Relaxed structures from a DFT study of Ni on Te's site in free-standing monolayer 2H-MoTe2

They can include metastable forms and reference structures, such as a clean host or a free molecule. Learned potentials proposed many of the starting structures, and made any amorphous part.

A slab (Mo36NiTe71, net moment 4 μB), relaxed in HSE06:
108
Lattice="21.0747 0 0 -10.5374 18.2512 0 0 0 20" pbc="T T F"
Te 3.553 2.014 8.149
Te 17.522 2.014 8.148
Te 0 2.016 8.167
Te -1.755 5.102 8.195
Te 1.755 5.101 8.198
Te 5.272 5.068 8.249
Te 15.802 5.068 8.247
Te 0 8.148 8.227
Te -8.755 17.215 8.174
Te 8.754 17.215 8.176
Te 7.03 2.031 8.265
Te 10.537 2.029 8.273
Te 14.046 2.032 8.266
Te 8.785 5.073 8.272
Te 12.29 5.073 8.272
Te -3.517 8.115 8.263
Te 3.518 8.116 8.262
Te 7.026 8.112 8.275
Te 10.537 8.114 8.277
Te 14.048 8.112 8.275
Te -5.271 11.153 8.27
Te -1.758 11.159 8.265
Te 1.758 11.159 8.266
Te 5.271 11.153 8.271
Te 8.781 11.151 8.271
Te 12.293 11.151 8.271
Te -7.019 14.183 8.251
Te -3.507 14.19 8.263
Te 0 14.196 8.268
Te 3.507 14.19 8.263
Te 7.019 14.183 8.251
Te 10.537 14.199 8.264
Te -5.259 17.228 8.254
Te -1.75 17.235 8.262
Te 1.75 17.235 8.261
Te 5.258 17.227 8.253
Mo 1.82 3.018 9.918
Mo 19.253 3.02 9.917
Mo 10.539 18.211 9.914
Mo 3.495 0.028 9.998
Mo 17.577 0.029 9.998
Mo 5.23 3.035 10.025
Mo 15.847 3.037 10.025
Mo -0.002 6.122 10.004
Mo 3.507 6.066 10.027
Mo 17.567 6.062 10.026
Mo -1.744 9.12 10.043
Mo 1.746 9.119 10.043
Mo -8.763 15.234 10.023
Mo -5.272 15.199 10.042
Mo 5.272 15.199 10.042
Mo 8.763 15.233 10.024
Mo -3.509 18.249 10.042
Mo 3.51 18.248 10.042
Mo 8.779 3.047 10.057
Mo 12.295 3.047 10.057
Mo 7.018 6.075 10.054
Mo 10.537 6.087 10.064
Mo 14.057 6.074 10.054
Mo -5.265 9.126 10.057
Mo 5.265 9.126 10.057
Mo 8.781 9.126 10.063
Mo 12.294 9.126 10.063
Mo -7.027 12.171 10.056
Mo -3.513 12.166 10.055
Mo 0 12.168 10.054
Mo 3.513 12.166 10.056
Mo 7.027 12.171 10.056
Mo 10.537 12.168 10.053
Mo -1.757 15.211 10.054
Mo 1.757 15.211 10.054
Mo 0 18.248 10.056
Ni -0.006 2.09 11.448
Te 3.444 2.018 11.816
Te 6.995 2.03 11.821
Te 10.537 2.027 11.842
Te 14.081 2.031 11.82
Te 17.631 2.017 11.816
Te -1.713 5.006 11.774
Te 1.713 5.006 11.772
Te 5.247 5.051 11.825
Te 8.775 5.069 11.848
Te 12.3 5.069 11.848
Te 15.827 5.051 11.826
Te -3.5 8.087 11.825
Te 0 8.108 11.833
Te 3.501 8.088 11.826
Te 7.018 8.106 11.844
Te 14.056 8.105 11.844
Te -1.757 11.147 11.838
Te 1.757 11.147 11.837
Te -5.27 11.155 11.844
Te 5.27 11.155 11.844
Te 8.783 11.162 11.846
Te 12.292 11.162 11.846
Te -7.037 14.215 11.833
Te -3.518 14.199 11.839
Te 0 14.197 11.84
Te 3.518 14.199 11.838
Te 7.037 14.215 11.833
Te 10.537 14.23 11.805
Te -5.297 17.248 11.802
Te -1.763 17.24 11.841
Te 1.763 17.24 11.841
Te 5.296 17.248 11.803
Te -8.818 17.304 11.786
Te 8.818 17.305 11.785
Te 10.537 8.114 11.852

A slab (Mo36NiTe71), relaxed in HSE06:
108
Lattice="21.0747 0 0 -10.5374 18.2512 0 0 0 20" pbc="T T F"
Te -0.006 2.025 8.144
Te 3.512 2.042 8.187
Te 17.548 2.036 8.174
Te -1.771 5.082 8.167
Te 1.768 5.062 8.187
Te -8.779 17.219 8.168
Te 8.782 17.222 8.176
Te 7.023 2.034 8.261
Te 10.535 2.031 8.283
Te 14.044 2.032 8.255
Te 5.266 5.069 8.272
Te 8.78 5.071 8.277
Te 12.29 5.071 8.274
Te 15.805 5.07 8.267
Te -3.519 8.115 8.253
Te 0 8.109 8.259
Te 3.517 8.107 8.261
Te 7.026 8.11 8.277
Te 10.535 8.111 8.288
Te 14.046 8.112 8.271
Te 5.27 11.15 8.283
Te 12.292 11.15 8.272
Te -5.272 11.152 8.279
Te -1.758 11.155 8.26
Te 1.758 11.153 8.263
Te 8.781 11.15 8.275
Te -7.027 14.188 8.254
Te -3.512 14.193 8.26
Te 0 14.195 8.274
Te 3.512 14.193 8.263
Te 7.026 14.189 8.256
Te 10.537 14.195 8.267
Te -5.271 17.239 8.259
Te -1.756 17.239 8.262
Te 1.753 17.238 8.262
Te 5.27 17.238 8.259
Mo 0.016 0.008 9.92
Mo 1.72 3.02 9.94
Mo -1.744 3.052 9.918
Mo 3.459 0.028 9.993
Mo 7.023 0.009 10.044
Mo 14.049 0.01 10.043
Mo 17.612 0.029 9.993
Mo 5.237 3.024 10.035
Mo 15.83 3.021 10.026
Mo -0.002 6.023 9.993
Mo -3.479 6.074 10.025
Mo 3.481 6.065 10.035
Mo -1.767 9.121 10.041
Mo 1.764 9.12 10.044
Mo -8.774 15.244 10.026
Mo -5.278 15.203 10.041
Mo 5.277 15.204 10.043
Mo 8.776 15.241 10.027
Mo 8.766 3.046 10.062
Mo 12.305 3.045 10.06
Mo 7.023 6.083 10.063
Mo 10.536 6.077 10.069
Mo 14.047 6.086 10.057
Mo 5.264 9.111 10.063
Mo 8.775 9.128 10.069
Mo 12.299 9.129 10.067
Mo 15.807 9.113 10.057
Mo -3.507 12.171 10.054
Mo -0.001 12.157 10.052
Mo 3.506 12.17 10.057
Mo 7.034 12.176 10.061
Mo 10.538 12.165 10.058
Mo 14.039 12.175 10.058
Mo -1.766 15.214 10.052
Mo 1.764 15.214 10.053
Mo -0.001 18.244 10.057
Ni 0.012 2.034 11.556
Te 3.414 2.022 11.793
Te 6.993 2.027 11.837
Te 10.537 2.027 11.839
Te 14.081 2.029 11.834
Te 17.66 2.034 11.783
Te -1.712 4.993 11.791
Te 1.702 4.986 11.792
Te 5.242 5.054 11.824
Te 15.833 5.055 11.811
Te -3.5 8.086 11.832
Te -0.003 8.063 11.794
Te 3.496 8.084 11.837
Te -1.756 11.142 11.839
Te 1.753 11.142 11.841
Te -5.269 11.154 11.836
Te 5.267 11.154 11.839
Te -7.041 14.22 11.832
Te -3.523 14.202 11.839
Te -0.001 14.195 11.832
Te 3.521 14.203 11.841
Te 7.041 14.222 11.835
Te 10.538 14.225 11.813
Te -1.768 17.241 11.84
Te 1.767 17.241 11.84
Te -8.825 17.314 11.792
Te -5.312 17.259 11.794
Te 5.311 17.262 11.795
Te 8.835 17.32 11.783
Te 8.773 5.066 11.855
Te 12.302 5.067 11.853
Te 7.018 8.107 11.856
Te 10.537 8.112 11.851
Te 14.056 8.107 11.852
Te 8.782 11.162 11.853
Te 12.293 11.161 11.852

A slab (Mo36NiTe71, charge +2), relaxed in HSE06:
108
Lattice="21.0747 0 0 -10.5374 18.2512 0 0 0 20" pbc="T T F"
Te 0.002 2.024 8.134
Te 8.779 17.223 8.148
Te 3.514 2.042 8.163
Te 17.561 2.048 8.168
Te -1.774 5.064 8.166
Te 1.768 5.077 8.152
Te -8.788 17.227 8.157
Te 7.027 2.037 8.254
Te 10.54 2.03 8.275
Te 14.045 2.035 8.252
Te 5.268 5.066 8.259
Te 8.783 5.07 8.276
Te 12.293 5.074 8.275
Te 15.809 5.067 8.264
Te -3.52 8.113 8.252
Te -0.001 8.104 8.252
Te 3.516 8.111 8.254
Te 7.03 8.114 8.273
Te 10.541 8.108 8.277
Te 14.045 8.11 8.274
Te -5.27 11.149 8.273
Te 5.273 11.149 8.268
Te 8.78 11.147 8.273
Te -1.763 11.155 8.262
Te 1.758 11.159 8.261
Te 12.295 11.151 8.275
Te -7.032 14.19 8.255
Te -3.514 14.197 8.264
Te 0 14.195 8.267
Te 3.508 14.193 8.261
Te 7.028 14.193 8.254
Te 10.54 14.197 8.258
Te -5.274 17.241 8.256
Te -1.758 17.24 8.265
Te 1.753 17.244 8.263
Te 5.274 17.242 8.253
Mo -1.729 3.03 9.925
Mo 1.745 3.053 9.916
Mo 10.525 18.245 9.912
Mo 3.45 0.035 9.99
Mo 7.015 0.02 10.045
Mo 14.058 0.014 10.042
Mo 17.628 0.037 9.984
Mo 5.227 3.016 10.026
Mo 15.836 3.014 10.026
Mo 0 6.008 9.983
Mo -3.475 6.071 10.025
Mo 3.478 6.057 10.022
Mo -1.763 9.114 10.041
Mo 1.76 9.123 10.04
Mo -5.288 15.207 10.045
Mo 5.274 15.206 10.041
Mo -8.784 15.261 10.024
Mo 8.788 15.256 10.021
Mo 10.532 -0.001 10.06
Mo 8.776 3.038 10.062
Mo 12.302 3.047 10.062
Mo 7.018 6.085 10.058
Mo 10.535 6.083 10.071
Mo 14.055 6.082 10.06
Mo 5.263 9.117 10.059
Mo 8.79 9.121 10.069
Mo 12.291 9.128 10.07
Mo 15.806 9.115 10.061
Mo -7.023 12.175 10.061
Mo -3.516 12.173 10.059
Mo -0.005 12.162 10.054
Mo 3.52 12.165 10.056
Mo 7.026 12.176 10.059
Mo 10.533 12.173 10.057
Mo -1.757 15.211 10.056
Mo 1.758 15.217 10.055
Ni 0.045 1.985 11.415
Te 3.398 2.033 11.791
Te 6.988 2.035 11.838
Te 14.083 2.031 11.839
Te 17.671 2.031 11.789
Te -1.705 4.978 11.789
Te 1.703 4.987 11.793
Te 5.237 5.051 11.818
Te 15.84 5.05 11.817
Te -3.497 8.082 11.837
Te 0 8.051 11.792
Te 3.493 8.078 11.83
Te -1.759 11.138 11.842
Te 1.756 11.143 11.841
Te 5.27 11.151 11.85
Te -7.051 14.225 11.836
Te -3.525 14.206 11.844
Te 0.002 14.194 11.845
Te 3.521 14.202 11.842
Te 7.046 14.229 11.83
Te 10.537 14.231 11.817
Te -1.772 17.244 11.844
Te 1.769 17.248 11.843
Te -8.841 17.333 11.793
Te -5.32 17.267 11.799
Te 5.321 17.267 11.793
Te 8.827 17.325 11.793
Te 10.54 2.027 11.851
Te 8.771 5.065 11.855
Te 12.303 5.069 11.857
Te 7.019 8.108 11.854
Te 10.54 8.109 11.866
Te 14.055 8.105 11.857
Te -5.267 11.15 11.85
Te 8.78 11.161 11.853
Te 12.293 11.164 11.854

A slab (Mo36NiTe71, charge -1, net moment 1 μB), relaxed in r2SCAN+rVV10:
108
Lattice="21.2375 0 0 -10.6187 18.3922 0 0 0 20" pbc="T T F"
Te -0.045 2.018 8.148
Te -1.794 5.179 8.119
Te -8.8 17.314 8.118
Te 3.507 2.054 8.211
Te 17.674 2.051 8.181
Te 1.762 5.076 8.211
Te -3.551 8.203 8.243
Te -7.06 14.281 8.243
Te 8.842 17.347 8.179
Te 7.065 2.044 8.271
Te 10.609 2.045 8.3
Te 14.145 2.044 8.265
Te 5.288 5.097 8.291
Te 8.833 5.104 8.294
Te 12.377 5.106 8.286
Te 15.924 5.109 8.275
Te 0 8.184 8.261
Te 3.533 8.162 8.271
Te 7.067 8.163 8.294
Te 10.606 8.168 8.301
Te 14.149 8.175 8.274
Te -5.308 11.24 8.278
Te 1.773 11.243 8.272
Te 5.305 11.231 8.301
Te 8.84 11.231 8.286
Te 12.384 11.232 8.274
Te -1.766 11.251 8.26
Te -3.527 14.303 8.26
Te 0.006 14.309 8.284
Te 3.539 14.303 8.277
Te 7.073 14.294 8.265
Te 10.617 14.303 8.275
Te -5.301 17.366 8.261
Te -1.766 17.372 8.272
Te 1.768 17.372 8.277
Te 5.311 17.372 8.277
Mo -1.791 3.174 9.899
Mo -10.534 18.318 9.898
Mo 3.486 0 9.998
Mo 17.743 0.027 10.013
Mo 1.68 3.014 9.976
Mo 15.942 3.037 10.037
Mo -0.027 6.085 9.998
Mo -3.498 6.155 10.019
Mo -1.786 9.207 10.046
Mo -5.308 15.307 10.046
Mo -8.806 15.352 10.018
Mo 8.831 15.355 10.037
Mo 7.082 0.004 10.06
Mo 14.152 0.011 10.065
Mo 5.266 3.031 10.054
Mo 8.821 3.062 10.084
Mo 12.397 3.065 10.08
Mo 3.488 6.111 10.055
Mo 7.063 6.121 10.086
Mo 10.608 6.118 10.089
Mo 14.149 6.138 10.067
Mo 1.774 9.197 10.06
Mo 5.292 9.173 10.084
Mo 8.832 9.194 10.088
Mo 12.391 9.198 10.078
Mo 15.927 9.19 10.064
Mo -3.528 12.268 10.062
Mo 0 12.254 10.067
Mo 3.527 12.266 10.078
Mo 7.083 12.269 10.08
Mo 10.62 12.251 10.067
Mo 14.152 12.264 10.063
Mo -1.776 15.331 10.067
Mo 1.779 15.332 10.075
Mo 5.315 15.316 10.065
Mo -0.003 18.38 10.078
Ni -0.214 1.918 11.253
Te 3.406 2.018 11.81
Te 17.819 2.074 11.792
Te 1.681 5.006 11.81
Te -1.741 5.067 11.816
Te 5.257 5.079 11.848
Te 15.966 5.102 11.811
Te -0.011 8.132 11.808
Te -3.53 8.162 11.845
Te -5.307 11.242 11.849
Te -7.085 14.32 11.845
Te 10.632 14.342 11.81
Te -8.871 17.417 11.816
Te -5.352 17.382 11.808
Te 5.355 17.397 11.819
Te 8.936 17.462 11.792
Te 7.033 2.033 11.865
Te 10.612 2.04 11.864
Te 14.192 2.046 11.862
Te 8.829 5.099 11.882
Te 12.397 5.106 11.874
Te 3.507 8.14 11.865
Te 7.061 8.163 11.882
Te 10.615 8.172 11.871
Te 14.165 8.171 11.868
Te -1.77 11.232 11.857
Te 1.762 11.229 11.866
Te 5.303 11.236 11.864
Te 8.85 11.249 11.874
Te 12.389 11.247 11.867
Te -3.546 14.309 11.857
Te -0.001 14.305 11.856
Te 3.548 14.312 11.87
Te 7.098 14.333 11.862
Te -1.783 17.37 11.866
Te 1.78 17.375 11.87

A slab (Mo36NiTe71, charge -1, net moment 1 μB), relaxed in r2SCAN+rVV10:
108
Lattice="21.2375 0 0 -10.6187 18.3922 0 0 0 20" pbc="T T F"
Te 3.609 2.026 8.12
Te 17.627 2.025 8.121
Te 0 2.086 8.148
Te 7.108 2.034 8.242
Te 14.128 2.034 8.243
Te -1.787 5.119 8.182
Te 1.786 5.12 8.181
Te -8.872 17.386 8.208
Te 8.871 17.387 8.209
Te 10.618 2.038 8.277
Te 5.31 5.106 8.273
Te 8.853 5.112 8.272
Te 12.383 5.112 8.272
Te 15.925 5.106 8.272
Te -3.547 8.18 8.262
Te -0.001 8.168 8.273
Te 3.545 8.179 8.263
Te 7.081 8.181 8.284
Te 10.618 8.183 8.298
Te 14.155 8.181 8.284
Te -5.316 11.243 8.297
Te -1.772 11.236 8.274
Te 1.771 11.236 8.274
Te 5.314 11.243 8.298
Te 8.852 11.251 8.291
Te 12.384 11.251 8.291
Te -7.087 14.311 8.269
Te -3.539 14.296 8.27
Te -0.001 14.294 8.282
Te 3.538 14.296 8.27
Te 7.085 14.312 8.269
Te 10.618 14.326 8.291
Te -5.303 17.361 8.262
Te -1.763 17.356 8.258
Te 1.761 17.356 8.258
Te 5.301 17.361 8.261
Mo 1.872 3.022 9.901
Mo 19.365 3.021 9.901
Mo 3.511 0.041 9.998
Mo 7.097 0.004 10.045
Mo 14.14 0.003 10.045
Mo 17.724 0.041 9.998
Mo 0 0.092 9.973
Mo 5.308 3.013 10.018
Mo 15.928 3.013 10.018
Mo -3.511 6.126 10.035
Mo 0 6.077 10.012
Mo 3.508 6.126 10.036
Mo 8.843 3.065 10.062
Mo 12.393 3.065 10.062
Mo 7.088 6.129 10.065
Mo 10.618 6.123 10.076
Mo 14.148 6.129 10.064
Mo -1.782 9.191 10.062
Mo 1.78 9.191 10.062
Mo 5.304 9.184 10.078
Mo 8.842 9.207 10.086
Mo 12.394 9.207 10.085
Mo 15.932 9.184 10.077
Mo -0.001 12.246 10.072
Mo -7.091 12.282 10.082
Mo -3.531 12.265 10.075
Mo 3.529 12.265 10.076
Mo 7.089 12.282 10.082
Mo 10.618 12.275 10.084
Mo -5.312 15.316 10.059
Mo -1.777 15.325 10.065
Mo 1.775 15.326 10.065
Mo 5.31 15.317 10.059
Mo -8.839 15.377 10.053
Mo 8.838 15.377 10.053
Mo -0.001 18.374 10.061
Ni 0 2.262 11.257
Te 3.488 2.034 11.817
Te 7.063 2.036 11.844
Te 10.618 2.036 11.848
Te 14.173 2.037 11.844
Te 17.748 2.035 11.817
Te -1.736 4.985 11.789
Te 1.733 4.985 11.79
Te 5.284 5.075 11.81
Te 15.952 5.075 11.811
Te -0.001 8.119 11.819
Te 10.618 14.36 11.845
Te -5.341 17.397 11.806
Te 5.34 17.396 11.807
Te -8.894 17.493 11.81
Te 8.892 17.493 11.809
Te 8.842 5.1 11.866
Te 12.394 5.1 11.866
Te -3.525 8.139 11.859
Te 3.524 8.139 11.859
Te 7.071 8.164 11.871
Te 10.618 8.174 11.869
Te 14.165 8.164 11.871
Te -5.31 11.242 11.861
Te -1.769 11.223 11.866
Te 1.767 11.223 11.867
Te 5.308 11.242 11.862
Te 8.849 11.256 11.88
Te 12.387 11.256 11.88
Te -7.093 14.344 11.864
Te -3.546 14.311 11.864
Te -0.001 14.301 11.854
Te 3.544 14.311 11.864
Te 7.092 14.345 11.864
Te -1.777 17.369 11.856
Te 1.775 17.369 11.856

A slab (Mo36NiTe71, charge -1, net moment 3 μB), relaxed in r2SCAN+rVV10:
108
Lattice="21.2375 0 0 -10.6187 18.3922 0 0 0 20" pbc="T T F"
Te 0.005 2.047 8.147
Te -1.784 5.159 8.141
Te -8.814 17.334 8.142
Te 3.566 2.027 8.172
Te 7.089 2.04 8.249
Te 17.675 2.034 8.177
Te 1.769 5.142 8.171
Te 15.926 5.111 8.248
Te -3.546 8.189 8.246
Te 0 8.2 8.239
Te 3.542 8.185 8.249
Te -7.07 14.293 8.246
Te 10.619 14.302 8.248
Te -5.288 17.358 8.239
Te 5.298 17.364 8.246
Te 8.83 17.356 8.176
Te 10.618 2.044 8.274
Te 14.152 2.045 8.254
Te 5.296 5.102 8.266
Te 8.843 5.106 8.273
Te 12.383 5.107 8.27
Te 7.074 8.171 8.273
Te 10.612 8.171 8.279
Te 14.153 8.175 8.266
Te -5.308 11.241 8.265
Te 5.31 11.24 8.274
Te 8.845 11.236 8.27
Te 12.386 11.235 8.266
Te -1.767 11.253 8.251
Te 1.774 11.252 8.258
Te -3.527 14.302 8.251
Te 0.007 14.31 8.265
Te 3.54 14.306 8.262
Te 7.077 14.299 8.255
Te -1.758 17.369 8.258
Te 1.77 17.371 8.262
Mo -1.793 3.128 9.912
Mo 1.788 3.078 9.913
Mo -10.578 18.341 9.914
Mo 7.089 0 10.043
Mo 14.162 0.003 10.049
Mo 17.711 0.006 10.004
Mo 5.292 3.028 10.027
Mo 15.947 3.056 10.025
Mo -3.519 6.129 10.017
Mo -0.019 6.125 9.991
Mo 3.498 6.135 10.026
Mo -1.773 9.21 10.037
Mo 1.774 9.206 10.042
Mo -8.841 15.345 10.018
Mo -5.3 15.317 10.038
Mo 5.313 15.329 10.049
Mo 8.851 15.349 10.025
Mo -7.095 18.379 9.991
Mo 8.84 3.061 10.063
Mo 12.395 3.064 10.062
Mo 7.07 6.126 10.061
Mo 10.614 6.124 10.069
Mo 14.16 6.129 10.054
Mo -5.309 9.194 10.054
Mo 5.301 9.191 10.063
Mo 8.841 9.196 10.069
Mo 12.388 9.195 10.065
Mo -7.081 12.263 10.054
Mo -3.531 12.267 10.053
Mo 0.002 12.264 10.054
Mo 3.538 12.269 10.061
Mo 7.081 12.267 10.062
Mo 10.618 12.264 10.054
Mo -1.767 15.328 10.054
Mo 1.777 15.331 10.059
Mo 0.005 18.387 10.061
Ni -0.074 2.003 11.23
Te 3.442 2.026 11.783
Te 7.05 2.036 11.843
Te 14.191 2.048 11.84
Te 17.794 2.054 11.787
Te 1.706 5.036 11.784
Te -1.732 5.058 11.8
Te 5.263 5.083 11.815
Te 15.959 5.099 11.819
Te -3.526 8.157 11.829
Te -0.004 8.152 11.807
Te 3.518 8.153 11.842
Te -5.306 11.242 11.844
Te -1.767 11.237 11.846
Te 1.768 11.236 11.848
Te -7.088 14.326 11.829
Te -3.541 14.309 11.846
Te 0.003 14.307 11.847
Te 7.099 14.332 11.84
Te 10.626 14.336 11.82
Te -8.875 17.428 11.801
Te -5.332 17.378 11.808
Te -1.774 17.371 11.848
Te 5.338 17.387 11.823
Te 8.906 17.449 11.789
Te 10.619 2.041 11.852
Te 8.834 5.102 11.859
Te 12.397 5.106 11.856
Te 7.066 8.165 11.858
Te 10.616 8.173 11.859
Te 14.165 8.17 11.852
Te 5.308 11.241 11.852
Te 8.85 11.249 11.856
Te 12.388 11.248 11.852
Te 3.549 14.313 11.852
Te 1.781 17.375 11.852

A slab (Mo36NiTe71, charge -1, net moment 3 μB), relaxed in HSE06:
108
Lattice="21.0747 0 0 -10.5374 18.2512 0 0 0 20" pbc="T T F"
Te -0.002 2.027 8.158
Te 3.539 2.018 8.169
Te 7.033 2.026 8.247
Te 14.04 2.027 8.246
Te 17.535 2.022 8.167
Te -1.765 5.101 8.162
Te 1.761 5.098 8.169
Te -3.517 8.121 8.246
Te -0.001 8.129 8.245
Te 3.514 8.12 8.248
Te -7.019 14.187 8.246
Te 7.018 14.187 8.246
Te -8.759 17.214 8.162
Te -5.255 17.228 8.245
Te 8.761 17.216 8.167
Te 10.536 2.028 8.273
Te 5.262 5.066 8.263
Te 8.779 5.069 8.267
Te 12.291 5.069 8.265
Te 15.808 5.068 8.259
Te 7.023 8.111 8.267
Te 10.535 8.111 8.28
Te 14.048 8.112 8.264
Te -5.269 11.153 8.272
Te -1.757 11.162 8.252
Te 1.757 11.161 8.254
Te 5.268 11.153 8.274
Te 8.779 11.152 8.265
Te 12.292 11.152 8.264
Te -3.506 14.191 8.252
Te 0.001 14.196 8.266
Te 3.508 14.193 8.254
Te 10.536 14.198 8.26
Te -1.749 17.234 8.254
Te 1.752 17.235 8.254
Te 5.26 17.232 8.25
Mo 1.774 3.052 9.907
Mo 19.294 3.064 9.906
Mo 10.544 18.22 9.906
Mo 3.494 0.004 9.989
Mo 7.035 0.002 10.035
Mo 14.041 0.005 10.035
Mo 17.589 0.016 9.99
Mo 5.252 3.011 10.018
Mo 15.82 3.015 10.016
Mo -3.482 6.084 10.016
Mo -0.006 6.066 9.989
Mo 3.478 6.085 10.019
Mo 7.024 6.083 10.049
Mo 14.047 6.085 10.046
Mo -1.765 9.135 10.033
Mo 1.762 9.134 10.035
Mo 15.809 9.116 10.049
Mo -3.503 12.173 10.047
Mo 0 12.162 10.045
Mo 3.503 12.174 10.049
Mo 10.536 12.164 10.047
Mo 14.043 12.175 10.049
Mo -8.765 15.236 10.016
Mo -5.265 15.197 10.033
Mo -1.761 15.212 10.045
Mo 1.762 15.213 10.046
Mo 5.268 15.199 10.035
Mo 8.764 15.235 10.017
Mo 0.001 18.241 10.048
Mo 8.77 3.042 10.051
Mo 12.303 3.043 10.05
Mo 10.536 6.075 10.058
Mo 5.263 9.116 10.052
Mo 8.772 9.129 10.058
Mo 12.299 9.129 10.057
Mo 7.031 12.175 10.051
Ni 0.01 2.033 11.492
Te 3.427 2.02 11.777
Te 6.997 2.023 11.825
Te 10.537 2.025 11.829
Te 14.076 2.026 11.825
Te 17.645 2.031 11.778
Te -1.715 5.002 11.78
Te 1.707 5.001 11.777
Te 5.234 5.05 11.799
Te 8.77 5.064 11.842
Te 12.302 5.066 11.841
Te 15.836 5.053 11.796
Te -3.498 8.091 11.823
Te -0.003 8.085 11.792
Te 3.494 8.09 11.826
Te 7.015 8.105 11.842
Te 10.536 8.111 11.837
Te 14.057 8.106 11.84
Te -1.755 11.148 11.833
Te 1.754 11.148 11.833
Te -5.267 11.154 11.827
Te 5.266 11.155 11.829
Te 8.781 11.163 11.841
Te 12.292 11.163 11.84
Te -7.036 14.219 11.823
Te -3.517 14.2 11.833
Te 0 14.196 11.826
Te 3.518 14.201 11.834
Te 7.036 14.219 11.825
Te 10.537 14.23 11.797
Te -5.293 17.248 11.792
Te -1.763 17.238 11.833
Te 1.764 17.239 11.834
Te -8.82 17.307 11.78
Te 5.298 17.254 11.79
Te 8.825 17.308 11.778

A slab (Mo36NiTe71, charge -2, net moment 2 μB), relaxed in r2SCAN+rVV10:
108
Lattice="21.2375 0 0 -10.6187 18.3922 0 0 0 20" pbc="T T F"
Te -1.778 5.148 8.15
Te 1.778 5.149 8.149
Te 0.001 2.044 8.157
Te 3.577 2.031 8.151
Te 7.095 2.037 8.237
Te 14.142 2.037 8.237
Te 17.66 2.031 8.15
Te -3.541 8.192 8.237
Te 0.001 8.194 8.242
Te 3.542 8.192 8.237
Te -1.768 11.25 8.248
Te 1.769 11.251 8.248
Te -7.064 14.295 8.237
Te -3.529 14.301 8.248
Te 3.53 14.301 8.248
Te 7.066 14.296 8.238
Te -8.818 17.345 8.151
Te 8.82 17.345 8.15
Te -5.291 17.361 8.243
Te -1.761 17.364 8.248
Te 1.761 17.364 8.248
Te 5.292 17.361 8.242
Te 10.618 2.041 8.271
Te 5.3 5.104 8.262
Te 8.848 5.108 8.265
Te 12.389 5.108 8.264
Te 15.937 5.104 8.261
Te 7.077 8.176 8.265
Te 10.618 8.175 8.281
Te 14.16 8.175 8.264
Te -5.306 11.241 8.271
Te 5.307 11.242 8.272
Te 8.848 11.242 8.265
Te 12.39 11.242 8.265
Te 0.001 14.305 8.261
Te 10.62 14.317 8.262
Mo 1.821 3.097 9.901
Mo 19.416 3.095 9.9
Mo 10.619 18.333 9.902
Mo 3.528 0.007 9.988
Mo 7.098 0.001 10.036
Mo 14.14 0.001 10.036
Mo 17.711 0.008 9.988
Mo 5.303 3.022 10.014
Mo 15.934 3.023 10.014
Mo -3.499 6.147 10.014
Mo 0 6.116 9.987
Mo 3.497 6.148 10.014
Mo 14.158 6.131 10.05
Mo -1.779 9.211 10.035
Mo 1.779 9.212 10.036
Mo 0.001 12.258 10.049
Mo -5.299 15.311 10.036
Mo -1.772 15.328 10.049
Mo 1.773 15.329 10.049
Mo 5.301 15.312 10.036
Mo -8.813 15.355 10.015
Mo 8.815 15.356 10.015
Mo 8.838 3.063 10.054
Mo 12.399 3.063 10.054
Mo 7.079 6.131 10.051
Mo 10.618 6.121 10.063
Mo -5.301 9.188 10.054
Mo 5.301 9.189 10.054
Mo 8.84 9.202 10.063
Mo 12.398 9.202 10.063
Mo -7.081 12.273 10.054
Mo -3.525 12.269 10.051
Mo 3.526 12.27 10.052
Mo 7.082 12.274 10.055
Mo 10.619 12.262 10.051
Mo 0 18.376 10.051
Ni 0 2.044 11.175
Te 3.45 2.04 11.783
Te 7.053 2.036 11.836
Te 10.619 2.038 11.837
Te 14.184 2.036 11.836
Te 17.787 2.041 11.783
Te -1.722 5.033 11.783
Te 1.721 5.034 11.784
Te 5.266 5.084 11.795
Te 12.401 5.103 11.85
Te 15.971 5.084 11.795
Te 0 8.146 11.795
Te -3.519 8.155 11.835
Te 3.519 8.156 11.836
Te 10.619 8.175 11.847
Te 14.171 8.167 11.85
Te -5.304 11.243 11.837
Te -1.765 11.235 11.844
Te 1.766 11.235 11.845
Te 5.305 11.244 11.838
Te -7.084 14.332 11.836
Te -3.541 14.31 11.844
Te 0.001 14.305 11.838
Te 3.542 14.311 11.845
Te 7.086 14.333 11.836
Te 10.619 14.356 11.796
Te -5.332 17.385 11.796
Te -1.775 17.369 11.844
Te 1.776 17.37 11.844
Te 5.334 17.385 11.796
Te -8.89 17.451 11.784
Te 8.89 17.451 11.784
Te 8.836 5.103 11.85
Te 7.067 8.168 11.85
Te 8.85 11.255 11.851
Te 12.389 11.255 11.85
